Relaxed structures: F-43m CdTe(110) on Pa-3 MgSe2(110)

2 cells of CdTe(110) on 1 of MgSe2(110), with [001] along [001]; the film is strained by −1.3% and −1.3% in the plane and +1.5% along its normal. The learned potential PET-MAD placed the film on the substrate, for up to three pairs of terminations. DFT then relaxed up to 6 Å on each side of the interface, with the rest of the substrate held and the rest of the film rigid, and the same atoms of each slab alone.

The interface (20 Cd, 16 Mg, 32 Se and 20 Te atoms), relaxed in r2SCAN+rVV10:
88
Lattice="6.4411 0 0 0 9.1091 0 0 0 53.76" pbc="T T F"
Se 5.458 2.262 6.53
Se 5.722 5.902 7.468
Se 0.795 7.771 7.533
Mg 3.246 2.304 7.874
Mg 3.304 6.923 7.951
Se 0.571 2.331 8.355
Se 3.967 0.098 8.941
Mg 6.397 4.597 9.739
Mg 0.112 9.101 9.784
Se 2.466 5.49 9.907
Se 3.917 3.616 9.981
Se 2.553 9.108 10.88
Se 5.768 6.844 11.146
Se 5.755 1.307 12.138
Mg 3.22 2.277 12.138
Se 0.686 3.248 12.138
Mg 3.22 6.832 12.138
Se 0.686 6.832 13.109
Se 3.907 4.554 13.445
Mg 0 0 14.416
Se 2.534 0.97 14.416
Mg 0 4.554 14.416
Se 3.907 8.139 14.416
Se 2.534 4.554 15.386
Se 5.755 2.277 15.723
Mg 3.22 2.277 16.693
Se 5.755 5.862 16.693
Mg 3.22 6.832 16.693
Se 0.686 7.802 16.693
Se 0.686 2.277 17.663
Se 3.907 0 18
Mg 0.007 0.006 18.965
Se 3.898 3.563 18.967
Mg 6.42 4.556 18.953
Se 2.527 5.503 18.951
Se 2.537 9.106 19.941
Se 5.759 6.855 20.26
Se 0.693 3.244 21.196
Mg 3.23 6.786 21.2
Se 5.756 1.315 21.261
Mg 3.217 2.262 21.309
Se 0.719 6.854 22.191
Se 3.908 4.535 22.552
Mg 0.074 0.015 23.424
Mg 0.011 4.617 23.369
Se 3.864 8.1 23.419
Se 2.611 1.012 23.632
Se 2.397 4.57 24.419
Cd 3.84 2.681 25.855
Cd 4.29 7.321 26.043
Te 5.816 0.628 26.06
Te 5.745 4.928 26.064
Cd 0.945 5.048 28.334
Te 2.574 7.33 28.274
Cd 0.959 0.51 28.368
Te 2.564 2.775 28.358
Te 5.791 0.487 30.658
Cd 4.143 2.765 30.659
Te 5.791 5.042 30.658
Cd 4.143 7.319 30.659
Cd 0.922 0.488 33
Te 2.571 2.765 32.999
Cd 0.922 5.042 33
Te 2.571 7.319 32.999
Te 5.791 0.487 35.34
Cd 4.143 2.765 35.341
Te 5.791 5.042 35.34
Cd 4.143 7.319 35.341
Cd 0.922 0.488 37.682
Te 2.571 2.765 37.681
Cd 0.922 5.042 37.682
Te 2.571 7.319 37.681
Te 5.791 0.487 40.023
Cd 4.143 2.765 40.023
Te 5.791 5.042 40.023
Cd 4.143 7.319 40.023
Cd 0.922 0.488 42.364
Te 2.571 2.765 42.364
Cd 0.922 5.042 42.364
Te 2.571 7.319 42.364
Te 5.724 0.502 44.645
Te 5.724 5.057 44.645
Cd 4.058 2.781 44.797
Cd 4.058 7.335 44.797
Cd 1.392 0.504 46.429
Cd 1.392 5.059 46.429
Te 2.721 2.781 47.258
Te 2.721 7.335 47.258

The strained slab of F-43m CdTe(110) alone (20 Cd and 20 Te atoms), relaxed in r2SCAN+rVV10:
40
Lattice="6.4411 0 0 0 9.1091 0 0 0 34.56" pbc="T T F"
Te 5.946 0.502 6.533
Te 5.946 5.057 6.533
Cd 4.617 2.78 7.363
Cd 4.617 7.335 7.363
Cd 0.842 0.503 8.994
Cd 0.842 5.057 8.994
Te 2.508 2.779 9.147
Te 2.508 7.333 9.147
Te 5.796 0.486 11.427
Cd 4.147 2.764 11.428
Te 5.796 5.041 11.427
Cd 4.147 7.318 11.428
Cd 0.927 0.487 13.769
Te 2.575 2.764 13.768
Cd 0.927 5.041 13.769
Te 2.575 7.318 13.768
Te 5.796 0.486 16.109
Cd 4.147 2.764 16.11
Te 5.796 5.041 16.109
Cd 4.147 7.318 16.11
Cd 0.927 0.487 18.451
Te 2.575 2.764 18.45
Cd 0.927 5.041 18.451
Te 2.575 7.318 18.45
Te 5.796 0.486 20.791
Cd 4.147 2.764 20.792
Te 5.796 5.041 20.791
Cd 4.147 7.318 20.792
Cd 0.927 0.487 23.133
Te 2.575 2.764 23.132
Cd 0.927 5.041 23.133
Te 2.575 7.318 23.132
Te 5.729 0.501 25.414
Te 5.729 5.056 25.414
Cd 4.063 2.78 25.566
Cd 4.063 7.334 25.566
Cd 1.396 0.503 27.198
Cd 1.396 5.058 27.198
Te 2.726 2.78 28.027
Te 2.726 7.334 28.027
